Relaxed surfaces of HfYN2 (R-3m)

Miller indices refer to the conventional cell with roughly a = 3.3 Å, c = 16.3 Å. A slab's termination, or an adsorbate's site, needn't be the most stable one. Unless it was free, the lattice is the bulk crystal's, which may come from another functional.

A (10-14) slab (7 Hf, 14 N and 7 Y atoms), relaxed in r2SCAN:
28
Lattice="3.2969 0 0 0 6.6656 0 0 0 29.5169" pbc="T T F"
Y 1.648 1.687 7.731
N 0 3.503 7.702
N 0 6.569 7.79
Hf 1.648 5.027 7.896
N 1.648 5.102 9.972
Hf 0 0.034 10.099
N 1.648 1.557 10.089
Y 0 3.298 10.112
N 0 0.07 12.356
Hf 1.648 1.631 12.407
Y 1.648 4.963 12.404
N 0 3.188 12.523
N 1.648 1.706 14.686
Hf 0 3.261 14.758
N 1.648 4.817 14.83
Y 0 6.594 14.758
N 0 3.334 16.994
Y 1.648 1.559 17.113
Hf 1.648 4.892 17.11
N 0 6.453 17.161
Y 0 3.224 19.405
N 1.648 4.965 19.427
Hf 0 6.489 19.418
N 1.648 1.42 19.545
Hf 1.648 1.495 21.62
N 0 6.62 21.727
N 0 3.02 21.815
Y 1.648 4.836 21.786

A (10-17) slab (14 Hf, 28 N and 14 Y atoms), relaxed in r2SCAN:
56
Lattice="6.5938 0 0 -1.6484 8.6209 0 0 0 27.9848" pbc="T T F"
Y 0.002 4.836 7.622
N 1.551 3.42 8.315
N 5.044 3.424 8.323
Hf 3.292 2.136 8.709
Hf 0.004 1.958 8.819
N 4.928 0.528 8.979
N 1.674 0.571 9.041
Y 1.649 7.473 9.333
Y 4.937 7.423 9.382
N 0.001 5.69 9.884
N 3.298 5.768 10.061
Hf 1.682 4.295 10.344
Hf 4.917 4.285 10.347
N 3.301 2.704 10.708
N 0 2.674 10.77
Y 1.66 0.972 11.347
Y 4.934 0.966 11.337
N 1.644 7.915 11.773
N 4.951 7.916 11.785
Hf 0.005 6.41 12.132
Hf 3.295 6.433 12.174
N 1.645 4.896 12.524
N 4.95 4.895 12.52
Y 0 3.205 13.107
Y 3.298 3.213 13.091
N 1.648 1.531 13.666
N 4.947 1.531 13.664
Hf 3.295 0.002 13.997
Hf -1.646 8.619 13.987
N 0.001 7.09 14.319
N 3.295 7.09 14.32
Y 1.648 5.415 14.878
Y 4.945 5.407 14.894
N 0.004 3.725 15.461
N 3.292 3.726 15.465
Hf 4.947 2.188 15.811
Hf 1.644 2.211 15.852
N 0.004 0.706 16.212
N 3.292 0.704 16.2
Y -0.012 7.649 16.637
Y 3.308 7.655 16.648
N 1.649 5.947 17.215
N 4.941 5.917 17.276
Hf -0.034 4.326 17.641
Hf 3.325 4.336 17.638
N 4.944 2.853 17.923
N 1.648 2.931 18.101
Y 3.306 1.198 18.603
Y -0.001 1.147 18.652
N -0.026 8.05 18.944
N 3.314 8.093 19.005
Hf 1.644 6.663 19.166
Hf 4.95 6.485 19.276
N 0.097 5.201 19.67
N 3.198 5.197 19.661
Y 1.647 3.785 20.363
